Relaxed surfaces of Ba3ZrO5 (I4/mcm)

Miller indices refer to the conventional cell with roughly a = 7.3 Å, c = 12.5 Å. A slab's termination, or an adsorbate's site, needn't be the most stable one. Unless it was free, the lattice is the bulk crystal's, which may come from another functional.

A (100) slab (18 Ba, 30 O and 6 Zr atoms), relaxed in r2SCAN+rVV10 with the first 18 atoms held:
54
Lattice="7.2862 0 0 0 12.4477 0 0 0 27.7447" pbc="T T F"
Ba 1.314 0 12.558
Ba 5.972 6.224 12.558
O 6.193 1.916 12.779
O 1.093 4.307 12.779
O 1.093 8.14 12.779
O 6.193 10.531 12.779
O 3.643 0 13.872
Zr 0 3.112 13.872
Ba 3.643 3.112 13.872
O 3.643 6.224 13.872
Zr 0 9.336 13.872
Ba 3.643 9.336 13.872
O 1.093 1.916 14.965
O 6.193 4.307 14.965
O 6.193 8.14 14.965
O 1.093 10.531 14.965
Ba 5.972 0 15.186
Ba 1.314 6.224 15.186
Ba 6.16 0 8.302
Ba 1.127 6.224 8.302
O 5.087 2.09 9.212
O 2.199 4.134 9.212
O 2.199 8.313 9.212
O 5.087 10.358 9.212
Zr 3.643 3.112 10.135
Zr 3.643 9.336 10.135
O 7.257 0 10.267
O 0.029 6.224 10.267
Ba 0 3.112 10.447
Ba 0 9.336 10.447
O 2.695 1.929 11.366
O 4.591 4.294 11.366
O 4.591 8.153 11.366
O 2.695 10.518 11.366
Ba 4.784 0 11.576
Ba 2.502 6.224 11.576
Ba 2.502 0 16.169
Ba 4.784 6.224 16.169
O 4.591 1.929 16.379
O 2.695 4.294 16.379
O 2.695 8.153 16.379
O 4.591 10.518 16.379
Ba 0 3.112 17.298
Ba 0 9.336 17.298
O 0.029 0 17.477
O 7.257 6.224 17.477
Zr 3.643 3.112 17.61
Zr 3.643 9.336 17.61
O 2.199 2.09 18.533
O 5.087 4.134 18.533
O 5.087 8.313 18.533
O 2.199 10.358 18.533
Ba 1.127 0 19.443
Ba 6.16 6.224 19.443

A (101) slab (24 Ba, 40 O and 8 Zr atoms), relaxed in r2SCAN+rVV10 with the first 30 atoms held:
72
Lattice="7.2862 0 0 0 14.4234 0 0 0 28.4258" pbc="T T F"
Ba 1.314 6.548 12.203
Ba 4.957 13.76 12.203
O 2.55 4.27 12.301
O 6.193 11.481 12.301
Ba 0 2.686 12.641
Zr 3.643 2.686 12.641
Zr 0 9.897 12.641
Ba 3.643 9.897 12.641
O 2.55 1.102 12.98
O 6.193 8.313 12.98
Ba 4.957 6.035 13.079
Ba 1.314 13.247 13.079
O 6.193 0.366 14.238
O 4.736 3.165 14.188
O 0 5.371 14.213
O 2.55 7.577 14.238
O 1.093 10.377 14.188
O 3.643 12.583 14.213
Ba 2.329 4.708 15.347
Ba 5.972 11.919 15.347
O 1.093 2.429 15.446
O 4.736 9.641 15.446
Zr 0 0.845 15.785
Ba 3.643 0.845 15.785
Ba 0 8.057 15.785
Zr 3.643 8.057 15.785
O 4.736 6.473 16.124
O 1.093 13.685 16.124
Ba 5.972 4.195 16.223
Ba 2.329 11.406 16.223
O 1.86 11.226 8.426
O 5.524 5.659 8.507
O 3.71 2.394 8.581
Ba 5.792 1.265 8.944
Ba 2.349 8.517 9.102
O 1.199 6.206 9.347
O 4.407 13.464 9.295
Ba 3.408 4.606 9.418
Zr 7.063 4.843 9.414
O 0.49 2.977 9.465
Zr 3.409 11.765 9.482
O 4.624 10.199 9.588
Ba 2.197 0.92 9.712
Ba 7.042 11.891 9.708
Ba 5.823 7.917 9.959
O 0.067 14.14 10.771
O 0.834 9.318 10.948
O 3.685 7.517 11.046
O 6.45 5.133 11.244
O 4.942 2.084 11.32
O 2.643 11.953 11.273
O 5.988 1.447 17.106
O 1 6.002 17.152
O 4.479 12.822 17.182
O 7.244 10.437 17.38
O 2.809 8.637 17.478
O 3.576 3.814 17.655
Ba 5.106 10.037 18.467
Ba 1.446 2.611 18.714
Ba 3.887 6.063 18.718
O 6.305 7.756 18.838
Zr 0.234 6.189 18.944
O 3.153 0.554 18.96
Zr 3.866 13.112 19.011
Ba 0.235 13.349 19.008
O 6.523 4.49 19.131
O 2.444 11.748 19.079
Ba 1.294 9.437 19.324
Ba 5.138 2.266 19.482
O 7.22 1.137 19.845
O 5.405 12.295 19.919
O 1.783 6.728 20

A (112) slab (18 Ba, 30 O and 6 Zr atoms), relaxed in r2SCAN+rVV10 with the first 24 atoms held:
54
Lattice="8.0797 0 0 0 10.3042 0 0 0 27.7062" pbc="T T F"
O 3.975 2.576 11.837
Ba 2.397 0 11.869
Ba 6.437 0.718 11.869
O 0.819 2.576 11.9
Ba 6.437 4.434 11.869
Ba 2.397 5.152 11.869
O 7.913 6.182 13.091
O 7.913 9.274 13.091
Ba 5.252 7.728 13.3
O 2.661 7.728 13.425
O 4.794 0 13.853
Zr 0.754 2.576 13.853
O 4.794 5.152 13.853
Zr 0.754 7.728 13.853
O 6.928 2.576 14.282
Ba 4.336 2.576 14.406
O 1.675 1.03 14.615
O 1.675 4.122 14.615
Ba 7.191 0 15.837
Ba 7.191 5.152 15.837
Ba 3.152 5.87 15.837
O 0.69 7.728 15.806
Ba 3.152 9.586 15.837
O 5.614 7.728 15.869
O 4.243 8.288 7.956
Ba 1.88 9.56 7.974
Ba 5.681 0.075 8.207
O 7.828 9.791 9.002
O 2.943 1.15 9.175
Ba 0.559 3.131 9.243
O 5.977 2.376 9.509
O 2.995 4.233 9.468
Zr 4.068 7.728 9.828
Zr 4.02 2.669 9.882
O 0.178 5.219 10.214
O 2.172 8.142 10.229
Ba 7.676 7.546 10.412
O 4.963 9.303 10.614
O 5.071 6.369 10.838
O 4.517 3.935 16.869
O 4.625 1.002 17.092
Ba 1.913 2.759 17.295
O 7.417 2.162 17.478
O 1.331 5.085 17.492
Zr 5.568 7.636 17.824
Zr 5.521 2.577 17.878
O 6.594 6.071 18.238
O 3.611 7.928 18.197
Ba 0.95 7.173 18.463
O 6.645 9.154 18.531
O 1.761 0.513 18.705
Ba 3.907 10.229 19.5
Ba 7.709 0.745 19.733
O 5.346 2.017 19.75

A (100) slab (30 Ba, 50 O and 10 Zr atoms), relaxed in r2SCAN+rVV10 with the first 30 atoms held:
90
Lattice="7.2862 0 0 0 12.4477 0 0 0 35.0309" pbc="T T F"
O 1.093 1.916 14.965
O 6.193 4.307 14.965
O 6.193 8.14 14.965
O 1.093 10.531 14.965
Ba 5.972 0 15.186
Ba 1.314 6.224 15.186
Ba 2.329 0 16.202
Ba 4.957 6.224 16.202
O 4.736 1.916 16.422
O 2.55 4.307 16.422
O 2.55 8.14 16.422
O 4.736 10.531 16.422
O 0 0 17.515
Ba 0 3.112 17.515
Zr 3.643 3.112 17.515
O 0 6.224 17.515
Ba 0 9.336 17.515
Zr 3.643 9.336 17.515
O 2.55 1.916 18.609
O 4.736 4.307 18.609
O 4.736 8.14 18.609
O 2.55 10.531 18.609
Ba 4.957 0 18.829
Ba 2.329 6.224 18.829
Ba 1.314 0 19.845
Ba 5.972 6.224 19.845
O 6.193 1.916 20.065
O 1.093 4.307 20.065
O 1.093 8.14 20.065
O 6.193 10.531 20.065
Ba 6.149 0 8.24
Ba 1.137 6.224 8.24
O 5.101 2.102 9.146
O 2.186 4.122 9.146
O 2.186 8.326 9.146
O 5.101 10.346 9.146
Zr 3.643 3.112 10.056
Zr 3.643 9.336 10.056
O 7.269 0 10.195
O 0.017 6.224 10.195
Ba 0 3.112 10.43
Ba 0 9.336 10.43
O 2.722 1.934 11.309
O 4.564 4.29 11.309
O 4.564 8.158 11.309
O 2.722 10.514 11.309
Ba 4.827 0 11.571
Ba 2.459 6.224 11.571
Ba 1.356 0 12.423
Ba 5.93 6.224 12.423
O 6.237 1.916 12.754
O 1.05 4.308 12.754
O 1.05 8.14 12.754
O 6.237 10.532 12.754
O 3.647 0 13.844
Ba 3.643 3.112 13.773
O 3.639 6.224 13.844
Ba 3.643 9.336 13.773
Zr 0 3.112 13.897
Zr 0 9.336 13.897
Zr 0 3.112 21.134
Zr 0 9.336 21.134
O 3.639 0 21.187
O 3.647 6.224 21.187
Ba 3.643 3.112 21.257
Ba 3.643 9.336 21.257
O 1.05 1.916 22.277
O 6.237 4.308 22.277
O 6.237 8.14 22.277
O 1.05 10.532 22.277
Ba 5.93 0 22.608
Ba 1.356 6.224 22.608
Ba 2.459 0 23.46
Ba 4.827 6.224 23.46
O 4.564 1.934 23.722
O 2.722 4.29 23.722
O 2.722 8.158 23.722
O 4.564 10.514 23.722
Ba 0 3.112 24.601
Ba 0 9.336 24.601
O 0.017 0 24.836
O 7.269 6.224 24.836
Zr 3.643 3.112 24.975
Zr 3.643 9.336 24.975
O 2.186 2.102 25.885
O 5.101 4.122 25.885
O 5.101 8.326 25.885
O 2.186 10.346 25.885
Ba 1.137 0 26.791
Ba 6.149 6.224 26.791
